Relaxed structures from a DFT study of the reaction SiH4(g) + H* → SiH3* + H2(g) (exchange with a surface group; the molecule's Si atom gives one of its own H atoms to the leaving group, and takes the surface's) at a surface Si atom on H-covered Si0.75Ge0.25(001)-2×1, strained to the lattice of Si (−1.0%)

They can include metastable forms and reference structures, such as a clean host or a free molecule. Learned potentials proposed many of the starting structures, and made any amorphous part.

A slab (Ge27H52Si86), relaxed in r2SCAN+rVV10 with the first 64 atoms held:
165
Lattice="15.3748 0 0 0 15.3748 0 0 0 30" pbc="T T F"
H 1.922 0.796 6.033
H 5.766 0.796 6.033
H 9.609 0.796 6.033
H 13.453 0.758 6
H 1.922 3.047 6.033
H 5.766 3.047 6.033
H 9.609 3.047 6.033
H 13.453 3.085 6
H 1.922 4.64 6.033
H 5.766 4.64 6.033
H 9.609 4.602 6
H 13.453 4.602 6
H 1.922 6.891 6.033
H 5.766 6.891 6.033
H 9.609 6.929 6
H 13.453 6.929 6
H 1.922 8.446 6
H 5.766 8.483 6.033
H 9.609 8.483 6.033
H 13.453 8.483 6.033
H 5.766 10.735 6.033
H 9.609 10.735 6.033
H 13.453 10.735 6.033
H 1.922 10.773 6
H 1.922 12.327 6.033
H 5.766 12.327 6.033
H 9.609 12.327 6.033
H 13.453 12.327 6.033
H 1.922 14.579 6.033
H 5.766 14.579 6.033
H 9.609 14.579 6.033
H 13.453 14.579 6.033
Si 1.922 1.922 7.009
Si 5.766 1.922 7.009
Si 9.609 1.922 7.009
Ge 13.453 1.922 7.009
Si 1.922 5.766 7.009
Si 5.766 5.766 7.009
Ge 9.609 5.766 7.009
Ge 13.453 5.766 7.009
Ge 1.922 9.609 7.009
Si 5.766 9.609 7.009
Si 9.609 9.609 7.009
Si 13.453 9.609 7.009
Si 1.922 13.453 7.009
Si 5.766 13.453 7.009
Si 9.609 13.453 7.009
Si 13.453 13.453 7.009
Si 0 1.922 8.391
Ge 3.844 1.922 8.391
Si 7.687 1.922 8.391
Si 11.531 1.922 8.391
Ge 0 5.766 8.391
Si 3.844 5.766 8.391
Si 7.687 5.766 8.391
Si 11.531 5.766 8.391
Si 0 9.609 8.391
Si 3.844 9.609 8.391
Si 7.687 9.609 8.391
Si 11.531 9.609 8.391
Ge 0 13.453 8.391
Ge 3.844 13.453 8.391
Si 7.687 13.453 8.391
Si 11.531 13.453 8.391
Si 7.632 3.847 9.742
Si 11.576 3.843 9.738
Si 7.681 11.53 9.741
Si 11.545 11.531 9.74
Si 7.658 0 9.76
Si 15.347 0.025 9.778
Si 15.347 3.818 9.775
Si 3.86 3.869 9.771
Si 0.006 7.713 9.764
Si 3.865 7.689 9.753
Ge 7.651 7.685 9.794
Ge 11.546 7.689 9.779
Si 3.857 11.508 9.763
Si 15.371 11.506 9.763
Ge 3.874 15.371 9.842
Ge 11.563 15.373 9.793
Si 9.613 11.529 11.046
Si 1.883 0.006 11.106
Si 1.916 3.845 11.063
Ge 9.604 3.847 11.061
Si 1.934 7.69 11.063
Si 9.607 7.692 11.124
Si 1.927 11.523 11.065
Si 9.577 15.371 11.083
Si 13.484 0.008 11.239
Si 13.447 3.807 11.193
Si 5.755 3.852 11.186
Si 5.724 7.686 11.215
Ge 13.496 7.713 11.244
Ge 5.774 11.55 11.214
Ge 13.456 11.536 11.212
Si 5.809 15.354 11.247
Si 1.908 1.938 12.399
Si 9.606 1.904 12.411
Si 1.909 5.765 12.389
Si 9.624 5.777 12.433
Si 1.922 9.606 12.394
Si 9.627 9.628 12.402
Si 1.921 13.444 12.394
Si 9.594 13.442 12.376
Ge 5.738 1.934 12.639
Si 13.421 1.92 12.624
Si 13.493 13.476 12.631
Ge 13.461 5.72 12.66
Ge 5.731 5.763 12.652
Ge 5.769 9.584 12.682
Si 13.461 9.633 12.68
Si 5.785 13.469 12.669
Ge 0.069 1.938 13.925
Si 11.419 1.92 13.889
Si 3.693 1.952 13.903
Si 0.129 5.761 13.913
Si 3.685 5.763 13.918
Si 11.421 5.762 13.926
Si 0.112 9.617 13.895
Si 3.704 9.581 13.919
Si 7.84 9.619 13.921
Si 11.437 9.615 13.901
Si 0.117 13.44 13.898
Si 7.814 13.435 13.902
Si 3.741 13.457 13.876
Ge 11.448 13.456 13.892
Ge 7.796 1.901 13.958
Ge 7.803 5.799 13.971
Si 10.825 0.018 15.141
Si 10.887 3.834 15.148
Si 3.115 3.851 15.149
Si 0.683 7.695 15.121
Si 3.081 7.679 15.137
Si 10.863 7.699 15.136
Si 0.689 11.528 15.133
Si 8.42 11.534 15.138
Si 10.823 11.513 15.142
Si 0.686 15.347 15.141
Ge 3.125 0.003 15.155
Si 0.718 3.873 15.172
Si 8.467 7.746 15.176
Ge 3.131 11.534 15.159
Si 8.426 15.32 15.161
Ge 8.455 3.841 15.257
H 11.387 0.015 16.524
H 3.682 3.838 16.529
H 11.49 3.809 16.514
H 5.78 5.952 16.496
H 0.13 7.695 16.508
H 3.592 7.689 16.539
H 11.427 7.717 16.519
H 0.134 11.526 16.519
H 7.873 11.541 16.527
H 11.371 11.525 16.53
H 0.14 15.332 16.53
H 0.169 3.886 16.559
H 7.963 7.783 16.58
H 3.695 11.551 16.587
H 7.89 15.294 16.554
H 3.696 15.371 16.58
H 7.92 3.823 16.696
Si 5.8 6.283 17.943
H 5.74 7.752 18.119
H 7.05 5.764 18.546
H 4.629 5.657 18.602

A slab (Ge27H52Si86), relaxed in r2SCAN+rVV10 with the first 64 atoms held:
165
Lattice="15.3748 0 0 0 15.3748 0 0 0 30" pbc="T T F"
H 1.922 0.796 6.033
H 5.766 0.796 6.033
H 9.609 0.796 6.033
H 13.453 0.758 6
H 1.922 3.047 6.033
H 5.766 3.047 6.033
H 9.609 3.047 6.033
H 13.453 3.085 6
H 1.922 4.64 6.033
H 5.766 4.64 6.033
H 9.609 4.602 6
H 13.453 4.602 6
H 1.922 6.891 6.033
H 5.766 6.891 6.033
H 9.609 6.929 6
H 13.453 6.929 6
H 1.922 8.446 6
H 5.766 8.483 6.033
H 9.609 8.483 6.033
H 13.453 8.483 6.033
H 5.766 10.735 6.033
H 9.609 10.735 6.033
H 13.453 10.735 6.033
H 1.922 10.773 6
H 1.922 12.327 6.033
H 5.766 12.327 6.033
H 9.609 12.327 6.033
H 13.453 12.327 6.033
H 1.922 14.579 6.033
H 5.766 14.579 6.033
H 9.609 14.579 6.033
H 13.453 14.579 6.033
Si 1.922 1.922 7.009
Si 5.766 1.922 7.009
Si 9.609 1.922 7.009
Ge 13.453 1.922 7.009
Si 1.922 5.766 7.009
Si 5.766 5.766 7.009
Ge 9.609 5.766 7.009
Ge 13.453 5.766 7.009
Ge 1.922 9.609 7.009
Si 5.766 9.609 7.009
Si 9.609 9.609 7.009
Si 13.453 9.609 7.009
Si 1.922 13.453 7.009
Si 5.766 13.453 7.009
Si 9.609 13.453 7.009
Si 13.453 13.453 7.009
Si 0 1.922 8.391
Ge 3.844 1.922 8.391
Si 7.687 1.922 8.391
Si 11.531 1.922 8.391
Ge 0 5.766 8.391
Si 3.844 5.766 8.391
Si 7.687 5.766 8.391
Si 11.531 5.766 8.391
Si 0 9.609 8.391
Si 3.844 9.609 8.391
Si 7.687 9.609 8.391
Si 11.531 9.609 8.391
Ge 0 13.453 8.391
Ge 3.844 13.453 8.391
Si 7.687 13.453 8.391
Si 11.531 13.453 8.391
Si 7.633 3.846 9.74
Si 11.577 3.843 9.738
Si 7.682 11.529 9.742
Si 11.545 11.53 9.742
Si 7.658 0.001 9.759
Ge 11.564 -0.001 9.792
Si 15.347 0.025 9.778
Si 15.345 3.818 9.776
Si 3.858 3.868 9.769
Si 0.004 7.714 9.764
Si 3.865 7.69 9.752
Ge 7.652 7.686 9.794
Ge 11.546 7.689 9.78
Si 3.856 11.507 9.763
Si 15.37 11.505 9.765
Ge 3.873 15.371 9.842
Si 9.613 11.526 11.05
Si 1.883 0.006 11.107
Si 1.915 3.844 11.062
Ge 9.605 3.845 11.059
Si 1.932 7.691 11.062
Si 9.607 7.695 11.125
Si 1.926 11.522 11.066
Si 9.578 15.373 11.08
Si 13.485 0.009 11.24
Si 5.755 3.848 11.179
Si 13.447 3.809 11.196
Si 5.724 7.689 11.212
Ge 13.495 7.714 11.247
Ge 5.775 11.55 11.213
Ge 13.456 11.533 11.218
Si 5.808 15.354 11.245
Si 1.909 1.938 12.4
Si 9.606 1.904 12.411
Si 1.905 5.765 12.384
Si 9.626 5.776 12.426
Si 1.921 9.605 12.396
Si 9.624 9.627 12.413
Si 1.921 13.443 12.395
Si 9.595 13.444 12.372
Ge 5.738 1.933 12.637
Si 13.421 1.921 12.626
Ge 5.729 5.76 12.637
Si 13.494 13.476 12.631
Ge 13.46 5.723 12.666
Ge 5.77 9.585 12.682
Si 13.459 9.629 12.692
Si 5.784 13.469 12.666
Ge 0.071 1.938 13.926
Si 11.418 1.92 13.891
Si 3.694 1.952 13.903
Si 0.133 5.764 13.918
Si 3.686 5.762 13.903
Si 11.416 5.764 13.928
Si 0.116 9.612 13.903
Si 3.706 9.581 13.917
Si 7.836 9.617 13.933
Si 11.432 9.612 13.918
Si 0.117 13.44 13.899
Si 7.814 13.438 13.894
Si 3.742 13.457 13.875
Ge 11.447 13.457 13.888
Ge 7.794 1.901 13.959
Ge 7.8 5.797 13.952
Si 10.824 0.018 15.14
Si 10.881 3.835 15.148
Si 3.12 3.856 15.144
Si 0.702 7.692 15.131
Si 3.105 7.674 15.138
Si 10.846 7.693 15.149
Si 0.691 11.529 15.135
Si 8.418 11.543 15.135
Si 10.822 11.521 15.146
Si 0.688 15.347 15.141
Ge 3.127 0.002 15.155
Si 0.723 3.873 15.172
Si 8.444 7.732 15.182
Ge 3.134 11.534 15.159
Si 8.425 15.318 15.16
Ge 8.448 3.846 15.251
H 11.385 0.011 16.523
H 11.48 3.812 16.515
H 3.695 3.856 16.522
H 0.146 7.692 16.517
H 3.654 7.664 16.526
H 11.417 7.697 16.529
H 0.137 11.528 16.521
H 7.856 11.577 16.518
H 11.376 11.553 16.531
H 0.141 15.332 16.53
H 0.175 3.886 16.56
H 7.898 7.72 16.569
H 3.7 11.552 16.586
H 7.887 15.288 16.552
H 3.699 15.37 16.579
H 7.904 3.849 16.687
H 9.693 9.621 17.634
H 7.494 9.718 18.637
Si 8.935 9.976 18.859
H 9.146 11.409 19.165
H 9.419 9.145 19.987

A slab (Ge27H52Si86), relaxed in r2SCAN+rVV10 with the first 64 atoms held:
165
Lattice="15.3748 0 0 0 15.3748 0 0 0 30" pbc="T T F"
H 1.922 0.796 6.033
H 5.766 0.796 6.033
H 9.609 0.796 6.033
H 13.453 0.758 6
H 1.922 3.047 6.033
H 5.766 3.047 6.033
H 9.609 3.047 6.033
H 13.453 3.085 6
H 1.922 4.64 6.033
H 5.766 4.64 6.033
H 9.609 4.602 6
H 13.453 4.602 6
H 1.922 6.891 6.033
H 5.766 6.891 6.033
H 9.609 6.929 6
H 13.453 6.929 6
H 1.922 8.446 6
H 5.766 8.483 6.033
H 9.609 8.483 6.033
H 13.453 8.483 6.033
H 5.766 10.735 6.033
H 9.609 10.735 6.033
H 13.453 10.735 6.033
H 1.922 10.773 6
H 1.922 12.327 6.033
H 5.766 12.327 6.033
H 9.609 12.327 6.033
H 13.453 12.327 6.033
H 1.922 14.579 6.033
H 5.766 14.579 6.033
H 9.609 14.579 6.033
H 13.453 14.579 6.033
Si 1.922 1.922 7.009
Si 5.766 1.922 7.009
Si 9.609 1.922 7.009
Ge 13.453 1.922 7.009
Si 1.922 5.766 7.009
Si 5.766 5.766 7.009
Ge 9.609 5.766 7.009
Ge 13.453 5.766 7.009
Ge 1.922 9.609 7.009
Si 5.766 9.609 7.009
Si 9.609 9.609 7.009
Si 13.453 9.609 7.009
Si 1.922 13.453 7.009
Si 5.766 13.453 7.009
Si 9.609 13.453 7.009
Si 13.453 13.453 7.009
Si 0 1.922 8.391
Ge 3.844 1.922 8.391
Si 7.687 1.922 8.391
Si 11.531 1.922 8.391
Ge 0 5.766 8.391
Si 3.844 5.766 8.391
Si 7.687 5.766 8.391
Si 11.531 5.766 8.391
Si 0 9.609 8.391
Si 3.844 9.609 8.391
Si 7.687 9.609 8.391
Si 11.531 9.609 8.391
Ge 0 13.453 8.391
Ge 3.844 13.453 8.391
Si 7.687 13.453 8.391
Si 11.531 13.453 8.391
Si 7.633 3.846 9.74
Si 11.577 3.843 9.739
Si 7.681 11.53 9.741
Si 11.546 11.531 9.741
Si 7.658 0 9.76
Ge 11.563 -0.001 9.794
Si 15.347 0.025 9.779
Si 15.345 3.818 9.776
Si 3.858 3.868 9.77
Si 0.005 7.713 9.764
Si 3.864 7.69 9.752
Ge 7.651 7.686 9.793
Ge 11.547 7.689 9.779
Si 3.856 11.508 9.763
Si 15.371 11.505 9.764
Ge 3.874 15.371 9.843
Si 9.613 11.53 11.046
Si 1.883 0.006 11.107
Si 1.915 3.844 11.062
Ge 9.604 3.845 11.06
Si 1.933 7.691 11.062
Si 9.607 7.693 11.123
Si 1.927 11.522 11.066
Si 9.578 15.372 11.085
Si 13.484 0.009 11.241
Si 5.755 3.848 11.181
Si 13.446 3.809 11.197
Si 5.724 7.688 11.211
Ge 13.495 7.713 11.246
Ge 13.457 11.534 11.217
Ge 5.774 11.551 11.212
Si 5.809 15.353 11.246
Si 1.909 1.938 12.4
Si 9.606 1.905 12.414
Si 1.904 5.765 12.384
Si 9.625 5.777 12.428
Si 1.922 9.605 12.396
Si 9.626 9.629 12.401
Si 1.921 13.444 12.395
Si 9.594 13.442 12.378
Ge 5.739 1.934 12.638
Si 13.42 1.921 12.627
Ge 5.73 5.761 12.639
Si 13.493 13.476 12.633
Ge 13.46 5.723 12.667
Ge 5.769 9.586 12.678
Si 13.461 9.629 12.688
Si 5.785 13.469 12.668
Ge 0.07 1.938 13.926
Si 11.418 1.922 13.893
Si 3.694 1.952 13.903
Si 0.133 5.764 13.918
Si 3.686 5.762 13.904
Si 11.416 5.764 13.929
Si 0.116 9.612 13.902
Si 3.706 9.581 13.916
Si 7.838 9.621 13.917
Si 11.432 9.612 13.905
Si 0.117 13.44 13.899
Si 7.813 13.434 13.903
Si 3.742 13.457 13.875
Ge 11.447 13.455 13.895
Ge 7.794 1.902 13.962
Ge 7.8 5.798 13.957
Si 10.824 0.018 15.143
Si 3.12 3.856 15.145
Si 0.701 7.693 15.131
Si 3.104 7.674 15.138
Si 10.849 7.699 15.143
Si 0.691 11.528 15.134
Si 8.417 11.533 15.139
Si 10.821 11.512 15.144
Si 0.687 15.347 15.142
Ge 3.127 0.002 15.155
Si 10.881 3.836 15.152
Si 0.723 3.873 15.173
Si 8.446 7.743 15.172
Ge 3.134 11.533 15.158
Si 8.424 15.319 15.162
Ge 8.448 3.847 15.257
H 11.385 0.014 16.526
H 11.482 3.814 16.518
H 3.695 3.856 16.522
H 0.146 7.692 16.517
H 3.653 7.664 16.526
H 11.431 7.717 16.516
H 0.137 11.527 16.52
H 7.868 11.538 16.527
H 11.369 11.524 16.532
H 0.141 15.332 16.53
H 0.175 3.886 16.561
H 7.885 7.762 16.555
H 3.699 11.551 16.586
H 7.888 15.292 16.555
H 3.699 15.37 16.58
H 7.904 3.848 16.693
H 9.631 6.387 18.391
H 9.665 8.805 18.489
Si 9.229 7.572 19.186
H 7.756 7.585 19.342
H 9.866 7.509 20.523

A slab (Ge27H50Si86), relaxed in r2SCAN+rVV10 with the first 64 atoms held:
163
Lattice="15.3748 0 0 0 15.3748 0 0 0 30" pbc="T T F"
H 1.922 0.796 6.033
H 5.766 0.796 6.033
H 9.609 0.796 6.033
H 13.453 0.758 6
H 1.922 3.047 6.033
H 5.766 3.047 6.033
H 9.609 3.047 6.033
H 13.453 3.085 6
H 1.922 4.64 6.033
H 5.766 4.64 6.033
H 9.609 4.602 6
H 13.453 4.602 6
H 1.922 6.891 6.033
H 5.766 6.891 6.033
H 9.609 6.929 6
H 13.453 6.929 6
H 1.922 8.446 6
H 5.766 8.483 6.033
H 9.609 8.483 6.033
H 13.453 8.483 6.033
H 5.766 10.735 6.033
H 9.609 10.735 6.033
H 13.453 10.735 6.033
H 1.922 10.773 6
H 1.922 12.327 6.033
H 5.766 12.327 6.033
H 9.609 12.327 6.033
H 13.453 12.327 6.033
H 1.922 14.579 6.033
H 5.766 14.579 6.033
H 9.609 14.579 6.033
H 13.453 14.579 6.033
Si 1.922 1.922 7.009
Si 5.766 1.922 7.009
Si 9.609 1.922 7.009
Ge 13.453 1.922 7.009
Si 1.922 5.766 7.009
Si 5.766 5.766 7.009
Ge 9.609 5.766 7.009
Ge 13.453 5.766 7.009
Ge 1.922 9.609 7.009
Si 5.766 9.609 7.009
Si 9.609 9.609 7.009
Si 13.453 9.609 7.009
Si 1.922 13.453 7.009
Si 5.766 13.453 7.009
Si 9.609 13.453 7.009
Si 13.453 13.453 7.009
Si 0 1.922 8.391
Ge 3.844 1.922 8.391
Si 7.687 1.922 8.391
Si 11.531 1.922 8.391
Ge 0 5.766 8.391
Si 3.844 5.766 8.391
Si 7.687 5.766 8.391
Si 11.531 5.766 8.391
Si 0 9.609 8.391
Si 3.844 9.609 8.391
Si 7.687 9.609 8.391
Si 11.531 9.609 8.391
Ge 0 13.453 8.391
Ge 3.844 13.453 8.391
Si 7.687 13.453 8.391
Si 11.531 13.453 8.391
Si 7.633 3.847 9.741
Si 11.577 3.843 9.738
Si 7.682 11.53 9.741
Si 11.547 11.531 9.74
Si 7.658 0 9.76
Ge 11.563 -0.001 9.793
Si 15.346 0.025 9.778
Si 15.345 3.818 9.776
Si 3.859 3.869 9.77
Si 0.005 7.713 9.764
Si 3.864 7.689 9.752
Ge 7.651 7.685 9.794
Ge 11.546 7.689 9.78
Si 3.856 11.508 9.763
Si 15.371 11.505 9.765
Ge 3.873 15.371 9.842
Si 9.614 11.53 11.045
Si 1.883 0.006 11.107
Si 1.915 3.844 11.063
Ge 9.605 3.845 11.059
Si 1.932 7.691 11.062
Si 9.607 7.693 11.124
Si 1.927 11.522 11.066
Si 9.578 15.372 11.083
Si 13.484 0.009 11.242
Si 5.755 3.849 11.182
Si 13.446 3.808 11.196
Si 5.724 7.688 11.211
Ge 13.495 7.714 11.246
Ge 5.775 11.55 11.213
Ge 13.457 11.535 11.216
Si 5.809 15.353 11.245
Si 1.909 1.938 12.4
Si 9.606 1.904 12.411
Si 1.904 5.765 12.385
Si 9.626 5.776 12.428
Si 1.923 9.605 12.397
Si 9.627 9.63 12.401
Si 1.921 13.443 12.395
Si 9.595 13.442 12.376
Ge 5.738 1.933 12.637
Si 13.42 1.921 12.627
Ge 5.729 5.762 12.641
Si 13.493 13.476 12.633
Ge 13.459 5.722 12.665
Ge 5.769 9.584 12.681
Si 13.46 9.63 12.687
Si 5.784 13.469 12.667
Ge 0.07 1.938 13.927
Si 11.417 1.921 13.892
Si 3.694 1.952 13.903
Si 0.131 5.762 13.916
Si 3.684 5.763 13.906
Si 11.416 5.763 13.93
Si 0.115 9.614 13.9
Si 3.706 9.58 13.92
Si 7.841 9.617 13.918
Si 11.432 9.615 13.906
Si 0.117 13.44 13.899
Si 7.813 13.435 13.9
Si 3.742 13.457 13.875
Ge 11.446 13.456 13.894
Ge 7.794 1.901 13.958
Ge 7.801 5.801 13.957
Si 10.822 0.018 15.142
Si 3.12 3.855 15.145
Si 0.695 7.693 15.128
Si 3.096 7.673 15.14
Si 10.846 7.699 15.139
Si 0.691 11.528 15.135
Si 8.414 11.534 15.136
Si 10.818 11.514 15.145
Si 0.687 15.346 15.142
Ge 3.127 0.002 15.155
Si 10.879 3.834 15.151
Si 0.722 3.873 15.173
Si 8.445 7.744 15.19
Ge 3.134 11.534 15.16
Si 8.424 15.319 15.16
Ge 8.445 3.845 15.254
H 11.383 0.014 16.525
H 11.479 3.811 16.518
H 3.694 3.856 16.523
H 0.14 7.692 16.513
H 3.631 7.662 16.533
H 11.411 7.717 16.522
H 0.136 11.527 16.52
H 7.864 11.546 16.524
H 11.365 11.526 16.533
H 0.141 15.331 16.53
H 0.174 3.887 16.561
H 3.698 11.553 16.588
H 7.886 15.293 16.553
H 3.699 15.37 16.579
H 7.902 3.835 16.689
H 6.127 7.832 17.339
Si 7.612 7.771 17.369
H 8.024 6.538 18.089
H 8.125 8.95 18.114
